Relaxed structures: Fm-3m LaBi(100) on P-6m2 WC(10-10)

2 cells of LaBi(100) on 5 of WC(10-10), with [010] along [1-21-6]; the film is strained by −2.0% and −4.5% in the plane and +0.4% along its normal. The learned potential PET-MAD placed the film on the substrate, for up to three pairs of terminations. DFT then relaxed up to 6 Å on each side of the interface, with the rest of the substrate held and the rest of the film rigid, and the same atoms of each slab alone.

The interface (8 Bi, 25 C, 8 La and 25 W atoms), relaxed in r2SCAN+rVV10:
66
Lattice="-5.6658 2.9049 0 -2.8329 -5.8098 0 0 0 38.4" pbc="T T F"
W -5.668 -2.905 7.678
W -2.835 -2.905 7.678
W -5.668 0 7.678
W -2.835 0 7.678
W -0.002 0 7.678
C -4.253 -4.358 8.405
C -7.086 -1.453 8.405
C -4.253 -1.453 8.405
C -1.42 -1.453 8.405
C -4.253 1.452 8.405
W -2.834 -4.357 10.11
W -5.667 -1.452 10.11
W -2.834 -1.452 10.11
W -5.667 1.452 10.11
W -2.834 1.452 10.11
C -7.087 -2.905 10.966
C -4.254 -2.905 10.966
C -1.421 -2.905 10.966
C -4.254 0 10.966
C -1.421 0 10.966
W -5.666 -2.905 12.64
W -2.833 -2.905 12.64
W -5.666 0 12.64
W -2.833 0 12.64
W 0 0 12.64
C -4.249 -4.357 13.478
C -7.082 -1.452 13.478
C -4.249 -1.452 13.478
C -1.416 -1.452 13.478
C -4.249 1.452 13.478
W -5.665 -4.356 15.153
W -2.833 -4.359 15.153
W -5.668 -1.452 15.159
W -2.833 -1.452 15.153
W -5.663 1.452 15.159
C -7.082 -2.905 16
C -4.259 -2.904 15.996
C -7.081 0.001 15.985
C -4.251 -0.001 15.985
C -1.407 -0.001 15.996
W -2.837 -2.913 17.643
W -2.829 0.009 17.643
W -8.49 -2.901 17.704
W -5.674 -2.909 17.704
W -5.666 0 17.677
C -7.099 -1.433 18.341
C -4.232 1.433 18.341
C -1.433 -1.468 18.436
C -4.233 -1.437 18.436
C -4.249 -4.357 18.457
La -2.294 -3.818 20.686
Bi -4.914 -1.902 20.744
Bi -0.75 -1.002 20.743
La -3.371 0.913 20.685
Bi -2.132 -3.659 24.069
La -4.943 -2.15 24.051
La -0.716 -0.751 24.05
Bi -3.527 0.758 24.069
La -2.121 -3.628 27.39
Bi -4.955 -2.178 27.355
Bi -0.706 -0.725 27.355
La -3.537 0.73 27.39
La -4.952 -2.172 30.579
La -0.703 -0.719 30.579
Bi -2.118 -3.627 30.715
Bi -3.535 0.73 30.715

The strained slab of Fm-3m LaBi(100) alone (8 Bi and 8 La atoms), relaxed in r2SCAN+rVV10:
16
Lattice="-5.6658 2.9049 0 -2.8329 -5.8098 0 0 0 23.04" pbc="T T F"
Bi -4.946 -2.174 6.454
Bi -0.696 -0.722 6.455
La -2.113 -3.627 6.626
La -3.529 0.73 6.626
La -4.946 -2.175 9.846
La -0.697 -0.723 9.847
Bi -2.114 -3.627 9.885
Bi -3.53 0.73 9.885
La -2.111 -3.627 13.21
Bi -4.945 -2.177 13.175
Bi -0.696 -0.725 13.175
La -3.528 0.73 13.21
La -4.942 -2.171 16.399
La -0.693 -0.719 16.399
Bi -2.108 -3.627 16.535
Bi -3.525 0.731 16.535
